Relaxed point defects in Al8Te12S3 (C2/c)

Each is one defect in a periodic cell, named by the atoms that it adds and removes. Nearby atoms may have rearranged, and its site needn't be the most stable one. Unless it was free, the lattice is the bulk crystal's, which may come from another functional.

Al in place of one Te atom (Al33S12Te47, charge -2, atomic moments summing to 0.3 μB), loosely relaxed in r2SCAN+rVV10:
92
Lattice="-13.8567 0 -0.0416 0 13.8694 0 -6.7537 6.9347 -13.7279" pbc="T T T"
Te -13.676 12.226 -13.661
S -17.272 13.81 -13.74
Te -6.8 19.269 -13.661
S -10.305 6.929 -13.57
Te -13.671 9.01 -13.507
Te -6.744 15.891 -13.544
Al -18.334 8.299 -12.509
Al -18.63 12.411 -12.452
Al -8.782 12.605 -12.496
Al -11.424 15.246 -12.475
Al -15.704 19.554 -12.488
Al -11.664 19.355 -12.383
Te -10.261 10.447 -12.203
Te -17.178 17.376 -12.224
Te -17.004 10.463 -11.916
Te -10.057 17.383 -11.875
Al -8.08 9.035 -11.55
Al -14.965 15.98 -11.622
Te -18.725 6.847 -10.372
Te -15.602 13.78 -10.381
Te -5.298 14.02 -10.362
Te -8.739 6.849 -10.271
Te -15.228 7.083 -10.288
Te -12.185 7.082 -10.305
S -6.814 10.372 -10.291
Te -11.752 13.774 -10.332
Te -8.349 14.007 -10.285
S -13.701 17.306 -10.341
Al -12.439 15.968 -9.078
Al -5.55 9.021 -9.044
Te -17.362 17.397 -8.789
Te -10.45 10.446 -8.703
Te -17.199 10.416 -8.482
Te -10.251 17.361 -8.414
Al -16.01 15.238 -8.259
Al -15.746 5.468 -8.235
Al -8.814 12.392 -8.199
Al -4.775 12.622 -8.178
Al -11.733 5.658 -8.12
Al -9.088 8.303 -8.127
Te -13.794 8.958 -7.091
Te -6.825 15.941 -7.118
Te -6.83 5.276 -6.973
S -17.122 6.871 -6.978
Te -13.752 12.343 -6.972
S -10.157 13.819 -6.925
S -3.448 13.936 -6.881
S -10.429 6.993 -6.779
Te -6.826 8.43 -6.772
Te -13.768 15.381 -6.823
Te -13.76 4.926 -6.666
Te -6.784 11.987 -6.663
Al -4.545 5.499 -5.592
Al -15.828 8.225 -5.64
Al -8.774 15.076 -5.566
Al -11.793 8.415 -5.535
Al -11.491 12.557 -5.533
Al -4.874 15.179 -5.46
Te -3.461 10.387 -5.251
Te -10.336 3.381 -5.234
Te -3.223 3.372 -4.934
Te -10.166 10.363 -4.925
Al -8.126 4.79 -4.672
Al -15.103 11.829 -4.692
Te -12.335 6.799 -3.497
Te -4.94 6.98 -3.458
S -13.87 10.433 -3.462
Al -5.386 13.744 -3.472
Te -12.019 14.008 -3.475
S -6.862 3.44 -3.444
Te -15.407 6.805 -3.446
Te -8.762 6.996 -3.444
Te -8.19 13.685 -3.427
Te -2.075 13.952 -3.435
Al -12.595 11.82 -2.265
Al -5.579 4.766 -2.206
Te -10.511 3.361 -1.989
Te -3.692 10.378 -1.97
Te -10.348 10.404 -1.688
Te -3.388 3.388 -1.62
Al -8.835 1.404 -1.43
Al -2.016 8.466 -1.366
Al -4.953 1.126 -1.343
Al -9.192 5.529 -1.332
Al -11.827 8.224 -1.34
Al -2.363 12.547 -1.295
Te -13.869 4.939 -0.279
Te -6.916 11.981 -0.223
S -10.25 0.058 -0.123
Te -13.87 1.508 -0.14
S -3.338 7.008 -0.096
Te -6.911 8.435 -0.139

Al in place of one S atom (Al33S11Te48, charge +1), relaxed in r2SCAN+rVV10:
92
Lattice="-13.8567 0 -0.0416 0 13.8694 0 -6.7537 6.9347 -13.7279" pbc="T T T"
Te -13.721 12.311 -13.698
S -17.225 13.822 -13.734
S -10.38 20.724 -13.721
Te -13.729 8.926 -13.572
Te -6.779 19.276 -13.629
Te -6.722 15.853 -13.463
Al -8.85 12.44 -12.559
Al -18.415 8.291 -12.451
Te -10.506 10.414 -12.497
Al -18.54 12.363 -12.544
Al -15.712 19.588 -12.458
Al -11.455 15.198 -12.416
Al -11.697 19.304 -12.401
Te -17.222 17.398 -12.205
Al -8.28 9.099 -11.853
Te -17.038 10.405 -11.818
Te -10.072 17.343 -11.828
Al -14.976 16.039 -11.626
Te -8.757 6.893 -10.377
Te -12.095 7.105 -10.367
Te -18.647 13.967 -10.374
Te -15.238 7.124 -10.295
Te -7.981 13.429 -10.272
Te -12.034 13.745 -10.317
Te -15.649 13.809 -10.311
S -13.76 17.361 -10.313
Te -5.057 6.983 -10.231
Al -7.407 10.661 -10.102
Al -12.485 15.993 -9.089
Al -5.564 9.255 -8.93
Te -10.065 10.413 -8.908
Te -17.397 17.419 -8.833
Te -10.245 17.357 -8.493
Al -15.74 5.483 -8.288
Te -17.089 10.402 -8.326
Al -11.73 5.675 -8.18
Al -9.004 8.178 -8.102
Al -4.705 12.564 -8.058
Al -16.027 15.321 -8.126
Al -8.804 12.446 -7.929
Te -13.723 8.928 -7.107
Te -6.859 15.886 -7.122
Te -6.799 5.38 -6.984
Te -13.732 12.343 -6.978
S -17.065 6.871 -6.948
S -10.227 13.877 -6.933
S -10.422 6.964 -6.796
Te -13.752 15.454 -6.782
Te -13.75 4.947 -6.702
Te -6.803 8.383 -6.673
S -3.454 13.967 -6.746
Te -6.719 11.894 -6.525
Al -4.534 5.568 -5.566
Al -15.732 8.178 -5.609
Al -11.496 12.498 -5.553
Al -8.87 15.202 -5.602
Al -11.732 8.44 -5.528
Al -4.89 15.332 -5.515
Te -10.389 3.478 -5.345
Te -3.375 10.354 -5.199
Te -3.232 3.39 -4.912
Te -10.102 10.379 -4.94
Al -8.175 4.862 -4.739
Al -15.018 11.77 -4.694
S -6.944 3.486 -3.495
Te -12.258 6.81 -3.489
Te -8.81 7.052 -3.474
S -13.744 10.422 -3.46
Te -5.441 13.689 -3.501
Te -15.29 6.775 -3.414
Te -4.947 7.026 -3.449
Te -8.491 13.743 -3.427
Te -11.866 13.98 -3.444
Te -1.853 13.955 -3.43
Al -5.692 4.842 -2.258
Al -12.532 11.782 -2.184
Te -10.595 3.428 -1.991
Te -3.598 10.317 -1.935
Te -3.472 3.397 -1.754
Te -10.314 10.386 -1.555
Al -9.009 1.476 -1.356
Al -9.205 5.547 -1.387
Al -4.978 1.215 -1.333
Al -11.837 8.223 -1.296
Al -1.96 8.389 -1.306
Al -2.278 12.489 -1.327
Te -13.856 4.897 -0.3
Te -13.854 1.493 -0.25
Te -6.962 11.88 -0.226
S -10.327 0.044 -0.076
Te -6.931 8.476 -0.149
S -3.34 6.996 -0.05

Al in place of one S atom (Al33S11Te48, charge +3), loosely relaxed in r2SCAN+rVV10:
92
Lattice="-13.8567 0 -0.0416 0 13.8694 0 -6.7537 6.9347 -13.7279" pbc="T T T"
S -10.332 6.921 -13.696
Te -13.662 12.429 -13.688
Te -13.682 9.012 -13.569
Te -6.736 19.175 -13.602
Te -6.685 15.867 -13.495
Al -18.306 8.306 -12.463
Al -11.436 15.311 -12.486
Al -15.665 19.521 -12.452
Al -8.89 12.744 -12.449
Al -11.695 19.378 -12.415
Te -10.251 10.476 -12.208
Te -17.195 17.366 -12.125
Te -17.11 10.658 -11.939
Te -10.052 17.437 -11.828
Al -8.131 8.949 -11.631
Al -14.963 15.978 -11.571
Al -5.622 11.644 -11.426
Te -12.215 7.137 -10.369
Te -15.639 13.778 -10.352
Te -11.788 13.797 -10.379
Te -8.739 6.843 -10.278
Te -18.66 6.908 -10.318
Te -15.204 7.135 -10.31
Te -5.319 13.975 -10.283
S -13.7 17.339 -10.347
S -6.894 10.276 -10.169
Te -8.386 14.065 -10.226
Al -12.47 15.974 -9.088
Al -5.412 9.008 -8.891
Te -10.493 10.478 -8.814
Te -17.366 17.419 -8.816
Te -10.227 17.414 -8.583
Al -15.729 5.506 -8.255
Te -17.187 10.514 -8.295
Al -11.772 5.715 -8.184
Al -9.145 8.343 -8.17
Al -8.88 12.406 -8.178
Al -16.013 15.256 -8.217
Al -4.843 12.694 -8
Te -6.747 5.492 -7.086
Te -13.772 8.986 -7.109
Te -6.823 15.926 -7.084
S -17.071 6.952 -6.992
Te -13.747 12.341 -6.995
S -10.223 13.846 -6.968
S -10.443 7.012 -6.826
Te -13.75 15.41 -6.811
Te -13.752 4.945 -6.691
Te -6.873 8.508 -6.743
S -3.449 13.98 -6.742
Te -6.88 11.872 -6.607
Al -8.861 15.167 -5.68
Al -4.534 5.652 -5.6
Al -15.756 8.235 -5.611
Al -11.483 12.479 -5.607
Te -10.337 3.498 -5.549
Al -11.787 8.449 -5.539
Al -4.833 15.364 -5.516
Te -3.409 10.427 -5.143
Al -8.216 5.035 -4.981
Te -3.246 3.477 -4.942
Te -10.127 10.353 -4.943
Al -14.99 11.824 -4.679
Te -12.291 6.801 -3.498
Te -8.861 7.085 -3.488
Te -4.937 7.145 -3.498
S -13.782 10.398 -3.455
Te -5.447 13.79 -3.48
S -7.014 3.763 -3.405
Te -15.282 6.799 -3.44
Te -8.547 13.799 -3.425
Te -11.822 13.915 -3.426
Te -1.737 14.034 -3.415
Al -5.424 4.987 -2.189
Al -12.473 11.672 -2.179
Al -8.415 4.974 -2.056
Te -10.586 3.495 -2.037
Te -3.581 10.402 -1.995
Te -3.351 3.443 -1.646
Te -10.29 10.238 -1.517
Al -1.898 8.488 -1.401
Al -4.91 1.294 -1.319
Al -8.974 1.456 -1.295
Al -2.231 12.566 -1.332
Al -11.695 7.985 -1.157
Te -6.931 11.891 -0.259
Al -11.13 5.521 -0.24
Te -6.948 8.533 -0.169
S -10.275 0.032 -0.064
Te -13.82 1.398 -0.119
Te -13.873 4.892 -0.101
S -3.342 7.093 -0.139

Al in place of one S atom (Al33S11Te48, charge -1), loosely relaxed in r2SCAN+rVV10:
92
Lattice="-13.8567 0 -0.0416 0 13.8694 0 -6.7537 6.9347 -13.7279" pbc="T T T"
S -9.967 13.791 -13.669
S -17.252 13.857 -13.676
Te -6.764 19.254 -13.66
S -10.378 20.703 -13.704
Te -13.693 12.323 -13.643
Te -13.705 8.934 -13.532
Te -6.724 15.905 -13.527
Al -18.427 8.302 -12.451
Al -11.33 15.195 -12.543
Al -15.725 19.564 -12.473
Te -10.405 10.388 -12.369
Al -18.677 12.525 -12.42
Al -11.731 19.304 -12.409
Te -17.194 17.361 -12.196
Al -8.491 12.249 -12.062
Te -10.083 17.388 -11.805
Te -17.17 10.496 -11.735
Al -8.172 8.995 -11.605
Al -14.954 15.968 -11.584
Te -12.164 7.08 -10.358
S -13.712 17.355 -10.354
Te -8.802 6.748 -10.326
Te -18.835 6.895 -10.308
Te -15.244 7.1 -10.296
Te -15.477 13.759 -10.332
Te -11.692 13.822 -10.297
Te -5.393 14.113 -10.315
Te -8.585 14.264 -10.239
Al -7.272 10.834 -10.128
Al -5.669 9.154 -9.063
Al -12.482 16.012 -9.074
Te -10.079 10.431 -8.947
Te -17.379 17.379 -8.882
Te -17.2 10.44 -8.454
Te -10.256 17.386 -8.492
Al -15.762 5.453 -8.276
Al -11.753 5.683 -8.157
Al -9.025 8.186 -8.156
Al -8.663 12.519 -8.211
Al -4.891 12.597 -8.211
Al -16.039 15.221 -8.245
Te -13.751 8.928 -7.134
Te -6.855 15.944 -7.057
S -17.093 6.851 -6.968
Te -13.721 12.358 -6.996
Te -6.814 5.35 -6.938
S -10.165 13.813 -6.943
S -3.511 13.917 -6.861
S -10.442 6.984 -6.804
Te -13.777 15.424 -6.805
Te -13.77 4.914 -6.698
Te -6.824 8.385 -6.733
Te -6.783 11.977 -6.533
Al -4.528 5.529 -5.559
Al -15.77 8.192 -5.648
Al -11.465 12.493 -5.581
Al -8.884 15.162 -5.606
Al -4.827 15.306 -5.555
Al -11.771 8.439 -5.536
Te -10.377 3.456 -5.32
Te -3.398 10.364 -5.322
Te -10.111 10.35 -4.99
Te -3.208 3.374 -4.939
Al -8.173 4.832 -4.674
Al -15.053 11.757 -4.739
Te -12.298 6.801 -3.496
S -13.77 10.417 -3.507
Te -5.396 13.711 -3.486
Te -11.876 13.967 -3.465
S -6.922 3.484 -3.418
Te -15.321 6.787 -3.445
Te -8.805 7.031 -3.427
Te -4.913 7.001 -3.435
Te -8.436 13.755 -3.407
Te -1.9 13.92 -3.427
Al -5.641 4.83 -2.193
Al -12.543 11.765 -2.23
Te -10.587 3.434 -1.891
Te -3.605 10.267 -1.873
Te -3.439 3.409 -1.581
Te -10.321 10.381 -1.585
Al -8.961 1.496 -1.351
Al -4.946 1.235 -1.294
Al -9.216 5.567 -1.303
Al -11.829 8.212 -1.306
Al -2.292 12.442 -1.307
Al -2.015 8.289 -1.247
Te -13.853 4.982 -0.303
Te -13.889 1.507 -0.174
Te -6.974 11.873 -0.246
S -10.301 0.081 -0.064
Te -6.892 8.445 -0.128

Al in place of one S atom (Al33S11Te48, charge -3), relaxed in r2SCAN+rVV10:
92
Lattice="-13.8567 0 -0.0416 0 13.8694 0 -6.7537 6.9347 -13.7279" pbc="T T T"
Te -6.767 19.16 -13.696
S -10.366 20.716 -13.663
Te -13.458 12.25 -13.628
Te -6.71 16.056 -13.595
Te -13.643 8.917 -13.514
Al -17.103 14.276 -13.348
Al -15.878 19.222 -12.63
Al -18.39 8.271 -12.463
Al -8.733 12.593 -12.454
Al -11.308 15.25 -12.473
Al -11.74 19.3 -12.402
Al -18.596 12.579 -12.334
Te -10.253 10.429 -12.171
Te -17.109 16.962 -12.035
Te -17.081 10.436 -11.799
Te -10.026 17.421 -11.807
Al -8.067 8.995 -11.588
Al -14.845 15.861 -11.51
Te -18.749 6.752 -10.36
Te -15.378 6.877 -10.392
Te -12.328 7.023 -10.362
Te -8.746 6.836 -10.3
S -6.848 10.326 -10.287
Te -15.612 13.697 -10.304
Te -11.716 13.785 -10.329
S -13.653 17.277 -10.29
Te -8.435 13.986 -10.194
Te -5.503 14.017 -10.184
Al -5.584 8.959 -9.081
Te -10.496 10.456 -8.995
Al -12.395 15.95 -9.036
Te -17.239 10.4 -8.608
Te -17.496 17.382 -8.577
Te -10.232 17.383 -8.455
Al -15.801 5.405 -8.212
Al -11.77 5.649 -8.175
Al -9.174 8.339 -8.2
Al -16.115 15.228 -8.227
Al -8.923 12.342 -8.126
Al -4.874 12.574 -8.101
Te -13.835 8.924 -7.183
S -17.111 6.873 -6.963
Te -13.797 12.38 -7.038
Te -6.881 15.886 -7.023
Te -6.844 5.37 -6.937
S -10.465 6.997 -6.861
S -10.215 13.868 -6.94
Te -6.88 8.409 -6.803
S -3.525 13.895 -6.781
Te -13.82 15.405 -6.833
Te -13.765 4.906 -6.674
Te -6.871 11.838 -6.619
Al -4.532 5.52 -5.568
Al -15.802 8.217 -5.632
Al -11.811 8.458 -5.625
Al -11.548 12.538 -5.6
Al -8.916 15.19 -5.561
Al -4.829 15.371 -5.514
Te -10.134 10.388 -5.358
Te -3.455 10.361 -5.307
Te -10.352 3.494 -5.168
Te -3.198 3.399 -4.83
Al -15.138 11.784 -4.79
Al -8.118 4.856 -4.617
S -13.793 10.489 -3.597
Te -15.199 6.847 -3.466
Te -12.111 6.953 -3.467
Te -4.975 7.012 -3.465
Te -5.364 13.736 -3.464
Te -11.988 14.096 -3.545
S -6.836 3.477 -3.423
Te -8.795 7.067 -3.442
Te -8.423 13.775 -3.401
Te -1.947 13.941 -3.421
Al -12.539 11.847 -2.334
Al -5.505 4.801 -2.217
Te -3.648 10.321 -1.872
Te -10.305 10.734 -1.876
Te -10.449 3.541 -1.736
Te -3.32 3.402 -1.549
Al -1.927 8.43 -1.382
Al -4.874 1.284 -1.276
Al -8.933 1.476 -1.307
Al -11.613 8.573 -1.347
Al -2.301 12.463 -1.288
Al -9.052 5.783 -1.099
Te -6.955 11.811 -0.261
Te -13.816 5.108 -0.227
S -10.299 0.037 -0.075
Te -13.863 1.513 -0.141
S -3.242 7.008 -0.08
Te -6.817 8.38 -0.089

Al in place of one S atom (Al33S11Te48, charge +2, atomic moments summing to 0.4 μB), loosely relaxed in r2SCAN+rVV10:
92
Lattice="-13.8567 0 -0.0416 0 13.8694 0 -6.7537 6.9347 -13.7279" pbc="T T T"
Te -13.699 12.328 -13.701
S -17.214 13.827 -13.744
S -10.362 20.729 -13.711
Te -13.689 8.931 -13.577
Te -6.771 19.229 -13.61
Te -6.731 15.855 -13.47
Al -8.864 12.521 -12.595
Al -18.357 8.283 -12.461
Te -10.421 10.414 -12.461
Al -18.519 12.377 -12.538
Al -15.684 19.58 -12.478
Al -11.477 15.22 -12.418
Al -11.695 19.309 -12.399
Te -17.213 17.407 -12.208
Al -8.291 8.962 -11.814
Te -17.012 10.412 -11.829
Te -10.075 17.347 -11.831
Al -14.97 16.05 -11.634
Te -12.17 7.102 -10.356
Te -18.602 13.992 -10.389
Te -8.769 6.848 -10.327
Te -18.827 6.913 -10.314
Te -15.216 7.119 -10.301
Te -7.991 13.41 -10.28
Te -15.614 13.814 -10.318
Te -12.055 13.755 -10.318
S -13.757 17.366 -10.312
Al -7.485 10.688 -9.948
Al -12.486 16.004 -9.077
Al -5.529 9.122 -8.981
Te -10.103 10.409 -8.905
Te -17.39 17.418 -8.832
Te -10.253 17.366 -8.477
Te -17.13 10.396 -8.372
Al -15.735 5.477 -8.277
Al -11.759 5.668 -8.164
Al -9.053 8.16 -8.077
Al -4.68 12.605 -8.085
Al -16.008 15.326 -8.128
Al -8.892 12.508 -7.941
Te -13.745 8.934 -7.104
Te -6.863 15.879 -7.121
Te -6.805 5.331 -6.995
S -17.073 6.869 -6.956
Te -13.749 12.354 -6.975
S -10.271 13.919 -6.904
S -10.463 6.965 -6.774
Te -13.749 15.462 -6.768
Te -13.767 4.935 -6.678
Te -6.801 8.342 -6.727
Te -6.748 11.85 -6.665
S -3.446 13.975 -6.748
Al -4.541 5.565 -5.572
Al -15.754 8.185 -5.609
Al -8.874 15.224 -5.581
Al -11.771 8.455 -5.504
Al -11.528 12.51 -5.532
Al -4.89 15.339 -5.51
Te -10.394 3.491 -5.311
Te -3.402 10.357 -5.199
Te -10.116 10.39 -4.956
Te -3.229 3.394 -4.908
Al -8.17 4.866 -4.727
Al -15.038 11.77 -4.697
S -6.929 3.491 -3.49
Te -12.271 6.807 -3.479
Te -4.953 7.03 -3.463
Te -8.797 7.066 -3.483
S -13.749 10.426 -3.47
Te -5.428 13.678 -3.512
Te -15.305 6.779 -3.415
Te -8.484 13.733 -3.438
Te -11.883 13.987 -3.422
Te -1.837 13.958 -3.418
Al -5.671 4.845 -2.254
Al -12.534 11.778 -2.184
Te -10.575 3.431 -1.981
Te -3.607 10.337 -1.951
Te -3.437 3.401 -1.769
Te -10.313 10.389 -1.567
Al -8.961 1.487 -1.372
Al -9.183 5.559 -1.396
Al -4.949 1.215 -1.347
Al -11.834 8.227 -1.299
Al -1.966 8.413 -1.33
Al -2.264 12.487 -1.32
Te -13.851 4.89 -0.25
Te -13.84 1.471 -0.191
Te -6.938 8.493 -0.161
Te -6.939 11.871 -0.242
S -10.285 0.052 -0.093
S -3.37 7.025 -0.076

Al in place of one S atom (Al33S11Te48, charge -2, atomic moments summing to 0.6 μB), relaxed in r2SCAN+rVV10:
92
Lattice="-13.8567 0 -0.0416 0 13.8694 0 -6.7537 6.9347 -13.7279" pbc="T T T"
Te -6.755 19.167 -13.68
S -10.335 20.732 -13.657
Te -13.456 12.189 -13.635
Te -6.733 16.042 -13.564
Te -13.631 8.963 -13.536
Al -17.134 14.009 -13.271
Al -18.373 8.254 -12.476
Al -8.78 12.585 -12.451
Al -11.369 15.257 -12.49
Al -15.766 19.44 -12.538
Al -11.716 19.333 -12.384
Al -18.707 12.416 -12.254
Te -17.142 17.261 -12.166
Te -10.258 10.408 -12.099
Te -17.065 10.392 -11.788
Te -10.053 17.411 -11.823
Al -8.057 8.986 -11.572
Al -14.906 16.017 -11.636
Te -15.644 13.785 -10.502
Te -18.723 6.755 -10.356
Te -8.715 6.804 -10.3
Te -15.329 7.004 -10.312
Te -12.278 7.06 -10.334
S -6.837 10.313 -10.264
Te -11.737 13.787 -10.341
S -13.68 17.326 -10.328
Te -8.474 13.999 -10.198
Te -5.54 14.002 -10.199
Al -5.556 8.951 -9.064
Al -12.419 15.977 -9.091
Te -10.476 10.432 -8.834
Te -17.473 17.381 -8.667
Te -17.226 10.405 -8.566
Te -10.243 17.375 -8.447
Al -16.121 15.216 -8.325
Al -15.782 5.408 -8.218
Al -11.755 5.654 -8.156
Al -9.121 8.279 -8.192
Al -8.887 12.366 -8.119
Al -4.892 12.568 -8.108
Te -13.817 8.901 -7.132
Te -13.823 12.359 -7.065
S -17.102 6.858 -6.953
Te -6.883 15.89 -7.041
Te -6.839 5.357 -6.946
S -10.213 13.858 -6.923
Te -13.849 15.4 -6.901
S -10.448 6.99 -6.823
Te -6.857 8.395 -6.782
S -3.518 13.911 -6.842
Te -13.76 4.89 -6.676
Te -6.866 11.834 -6.596
Al -4.548 5.535 -5.557
Al -15.801 8.196 -5.605
Al -11.812 8.411 -5.565
Al -11.598 12.579 -5.602
Al -4.821 15.379 -5.553
Al -8.901 15.174 -5.549
Te -3.466 10.348 -5.305
Te -10.354 3.479 -5.173
Te -10.193 10.415 -5.244
Te -3.179 3.412 -4.904
Al -15.146 11.78 -4.798
Al -8.118 4.846 -4.626
S -13.841 10.483 -3.563
S -6.811 3.471 -3.454
Te -4.984 7.013 -3.457
Te -5.273 13.741 -3.48
Te -12.058 14.089 -3.533
Te -15.193 6.834 -3.439
Te -12.102 6.934 -3.387
Te -8.786 7.044 -3.415
Te -8.349 13.762 -3.413
Te -1.981 13.94 -3.429
Al -12.566 11.837 -2.331
Al -5.497 4.791 -2.226
Te -3.653 10.325 -1.893
Te -10.296 10.658 -1.932
Te -10.458 3.499 -1.812
Te -3.309 3.411 -1.578
Al -8.908 1.481 -1.358
Al -1.944 8.431 -1.375
Al -4.842 1.295 -1.275
Al -2.292 12.453 -1.279
Al -11.585 8.524 -1.189
Al -9.033 5.68 -1.123
Te -6.932 11.93 -0.253
Te -13.867 5.057 -0.221
S -10.266 0.062 -0.105
Te -13.861 1.506 -0.134
S -3.273 7.014 -0.075
Te -6.852 8.396 -0.138

Te in place of one Al atom (Al31S12Te49, charge +1), relaxed in r2SCAN+rVV10:
92
Lattice="-13.8567 0 -0.0416 0 13.8694 0 -6.7537 6.9347 -13.7279" pbc="T T T"
S -17.214 13.907 -13.672
Te -6.845 19.143 -13.656
S -10.407 20.673 -13.651
Te -13.661 12.335 -13.647
Te -13.652 8.967 -13.514
Te -6.75 15.892 -13.52
Te -18.429 8.812 -12.525
Al -8.707 12.574 -12.47
Al -11.39 15.197 -12.466
Al -15.719 19.587 -12.471
Al -11.773 19.279 -12.369
Al -18.497 12.508 -12.345
Te -10.245 10.426 -12.162
Te -17.215 17.412 -12.211
Al -8.111 8.882 -11.687
Te -10.092 17.369 -11.736
Al -14.984 16.035 -11.615
Te -16.603 10.822 -11.502
S -6.495 10.138 -10.647
Te -18.594 6.847 -10.43
Te -8.726 6.789 -10.279
Te -15.162 7.109 -10.288
Te -12.19 7.088 -10.335
Te -11.772 13.751 -10.321
Te -15.599 13.892 -10.278
Te -8.349 14.004 -10.267
Te -5.304 14.089 -10.286
S -13.706 17.349 -10.343
Al -12.497 15.949 -9.096
Al -5.46 8.963 -9.006
Te -10.394 10.438 -8.833
Te -17.4 17.455 -8.844
Te -10.25 17.352 -8.558
Te -17.156 10.472 -8.416
Al -15.719 5.471 -8.244
Al -9.112 8.271 -8.176
Al -8.856 12.424 -8.18
Al -16.061 15.32 -8.153
Al -11.737 5.664 -8.147
Al -4.819 12.669 -8.126
Te -13.781 8.93 -7.109
Te -6.86 15.88 -7.073
Te -6.834 5.343 -6.971
S -17.106 6.868 -6.991
Te -13.779 12.347 -7.004
S -10.209 13.813 -6.933
S -10.427 6.986 -6.803
Te -6.836 8.422 -6.81
S -3.501 13.966 -6.779
Te -13.77 15.422 -6.794
Te -13.743 4.914 -6.67
Te -6.821 11.854 -6.697
Al -4.56 5.548 -5.582
Al -15.795 8.188 -5.628
Al -11.536 12.506 -5.564
Al -8.889 15.146 -5.599
Al -11.791 8.41 -5.536
Al -4.865 15.361 -5.5
Te -10.373 3.436 -5.369
Te -3.478 10.328 -5.301
Te -10.158 10.357 -4.974
Te -3.216 3.412 -4.931
Al -15.117 11.72 -4.762
Al -8.179 4.805 -4.693
Te -12.274 6.777 -3.482
Te -4.984 6.997 -3.456
S -13.861 10.383 -3.491
Te -5.353 13.707 -3.466
Te -11.975 13.969 -3.451
S -6.956 3.456 -3.394
Te -15.318 6.765 -3.444
Te -8.849 6.995 -3.431
Te -8.399 13.734 -3.421
Te -2.004 13.872 -3.445
Al -12.6 11.747 -2.26
Al -5.623 4.805 -2.205
Te -10.604 3.403 -1.778
Te -3.709 10.269 -1.847
Te -3.397 3.424 -1.573
Te -10.352 10.405 -1.636
Al -8.847 1.533 -1.413
Al -1.991 8.391 -1.365
Al -4.9 1.252 -1.26
Al -9.207 5.569 -1.271
Al -11.827 8.223 -1.308
Al -2.366 12.416 -1.299
Te -0.384 1.253 -0.325
Te -13.743 4.925 -0.18
Te -6.985 11.879 -0.242
S -10.242 0.141 -0.097
S -3.297 6.949 -0.067
Te -6.905 8.443 -0.122

Te in place of one Al atom (Al31S12Te49, charge +3), relaxed in r2SCAN+rVV10:
92
Lattice="-13.8567 0 -0.0416 0 13.8694 0 -6.7537 6.9347 -13.7279" pbc="T T T"
S -17.172 13.84 -13.655
Te -6.821 19.066 -13.661
S -10.466 20.635 -13.65
Te -13.686 12.231 -13.649
Te -13.703 8.966 -13.529
Te -6.715 15.866 -13.513
Al -11.437 15.074 -12.569
Te -18.632 8.734 -12.469
Al -8.698 12.529 -12.472
Te -10.077 17.288 -12.355
Al -15.749 19.621 -12.445
Al -18.517 12.571 -12.277
Al -11.888 19.171 -12.34
Te -10.311 10.424 -12.181
Te -17.162 17.39 -12.147
Al -8.256 8.818 -11.707
Al -14.867 16.081 -11.626
Te -16.628 10.81 -11.345
S -6.604 10.083 -10.698
S -13.474 17.417 -10.463
Te -18.729 6.815 -10.438
Te -8.858 6.736 -10.265
Te -15.105 7.127 -10.278
Te -12.118 7.061 -10.339
Te -11.68 13.808 -10.297
Te -15.415 13.946 -10.268
Te -8.479 14.034 -10.286
Te -5.379 14.182 -10.303
Al -5.595 8.93 -9.028
Al -12.432 16.019 -9.041
Te -10.407 10.449 -8.867
Te -17.352 17.487 -8.874
Te -17.297 10.522 -8.655
Te -10.256 17.416 -8.259
Al -15.74 5.56 -8.217
Al -9.159 8.283 -8.152
Al -8.862 12.427 -8.18
Al -4.877 12.786 -8.169
Al -16.041 15.327 -8.166
Al -11.781 5.713 -8.063
Te -13.833 8.963 -7.088
Te -6.865 15.899 -7.084
Te -6.834 5.344 -6.991
S -17.135 6.945 -6.967
Te -13.786 12.364 -6.986
S -10.208 13.841 -6.939
S -10.474 7.049 -6.756
Te -6.867 8.422 -6.794
S -3.497 13.976 -6.799
Te -13.766 15.458 -6.784
Te -6.805 11.859 -6.717
Te -13.793 4.94 -6.634
Al -4.564 5.575 -5.574
Al -11.521 12.51 -5.579
Al -8.854 15.113 -5.589
Al -15.794 8.182 -5.546
Al -11.83 8.519 -5.499
Al -4.862 15.371 -5.507
Te -10.385 3.431 -5.258
Te -3.214 3.428 -4.963
Te -10.112 10.393 -5.007
Te -3.404 10.311 -4.88
Al -8.123 4.849 -4.691
Al -15.017 11.735 -4.693
Te -15.214 6.683 -3.454
Te -12.167 6.791 -3.481
Te -8.845 7.04 -3.45
S -13.738 10.369 -3.48
Te -5.383 13.711 -3.481
S -6.925 3.455 -3.439
Te -5.04 7 -3.448
Te -8.419 13.696 -3.415
Te -1.94 13.92 -3.446
Te -11.931 13.959 -3.447
Al -5.606 4.784 -2.222
Al -12.488 11.726 -2.234
Te -10.578 3.412 -1.965
Te -3.607 10.256 -1.844
Te -3.402 3.386 -1.582
Te -10.278 10.378 -1.566
Al -8.927 1.467 -1.391
Al -1.899 8.25 -1.385
Al -4.924 1.233 -1.271
Al -9.183 5.557 -1.331
Al -11.761 8.209 -1.278
Al -2.315 12.521 -1.299
Te -0.392 1.216 -0.318
Te -7.055 11.958 -0.288
Te -13.697 4.913 -0.16
Te -6.935 8.381 -0.175
S -10.325 0.128 -0.07
S -3.281 6.854 -0.135
